Relaxed structures from a DFT study of the aqueous oxidation of the Ge-Ge bond of GeH(GeH3)(OH)-GeH3 (a cluster model of germanium) by H2O2; 3 further explicit waters

They can include metastable forms and fragments. Learned potentials proposed many of the starting structures.

The reactants' complex (3 Ge, 16 H and 6 O atoms, singlet), relaxed in B3LYP-D4 in a continuum of water:
25
pbc="F F F"
O -0.461 0.201 0.565
Ge 0.176 -1.055 1.77
Ge -0.015 -3.203 0.626
Ge 2.433 -0.262 2.221
O -0.549 0.308 -2.661
O 0.636 -0.035 -1.913
O 0.05 2.838 0.342
O -2.608 -0.551 -0.976
O -0.533 2.947 -2.317
H -1.344 -0.05 0.198
H -0.759 -0.959 3
H 0.252 -4.367 1.602
H 1.006 -3.274 -0.525
H -1.434 -3.357 0.039
H 2.394 1.149 2.84
H 3.224 -0.21 0.9
H 3.142 -1.221 3.196
H -0.554 1.311 -2.612
H 0.32 0.025 -0.969
H -0.555 3.334 0.914
H -0.155 1.881 0.511
H -1.974 -0.312 -1.691
H -2.584 -1.52 -0.938
H 0.203 3.388 -2.769
H -0.311 2.994 -1.351

The products' complex (3 Ge, 16 H and 6 O atoms, singlet), relaxed in B3LYP-D4 in a continuum of water:
25
pbc="F F F"
O 0.915 0.897 -1.291
Ge 0.329 1.794 0.182
Ge 2.14 2.1 1.778
Ge -2.672 0.615 0.664
O 0.243 -1.837 1.068
O -0.877 0.69 0.968
O -1.093 -2.884 -1.127
O -1.04 -0.536 -2.529
O 2.491 -1.126 -0.301
H -0.321 0.009 -2.116
H -0.437 2.994 -0.402
H 2.508 0.729 2.372
H 1.677 3.046 2.9
H 3.358 2.703 1.057
H -2.981 -0.845 0.303
H -3.346 1.035 1.98
H -2.99 1.585 -0.486
H 1.558 0.194 -1.018
H -0.17 -0.942 1.116
H -0.248 -2.279 0.335
H -2.022 -3.056 -0.913
H -1.106 -2.056 -1.671
H -0.782 -0.637 -3.457
H 3.13 -0.751 0.324
H 1.736 -1.439 0.265

An intermediate (3 Ge, 16 H and 6 O atoms, singlet), relaxed in B3LYP-D4 in a continuum of water:
25
pbc="F F F"
O 0.449 0.649 -2.204
Ge -0.614 0.542 -0.494
Ge -0.229 -1.871 -0.399
Ge -2.736 1.287 -1.436
O -2.324 -0.568 1.729
O -1.4 0.529 1.494
O 0.858 0.099 2.71
O 2.803 0.382 -1.162
O 2.704 -0.538 1.141
H 0.37 1.535 -2.59
H 0.292 1.599 0.183
H 0.027 -2.403 1.025
H 0.988 -2.259 -1.271
H -1.449 -2.631 -0.97
H -3.047 0.542 -2.753
H -3.909 1.032 -0.461
H -2.714 2.8 -1.753
H -3.16 -0.221 1.373
H -0.059 0.215 2.282
H 1.886 -0.263 1.757
H 0.761 -0.609 3.366
H 1.897 0.517 -1.621
H 3.229 1.253 -1.146
H 2.687 -0.114 0.152
H 2.688 -1.506 1.047
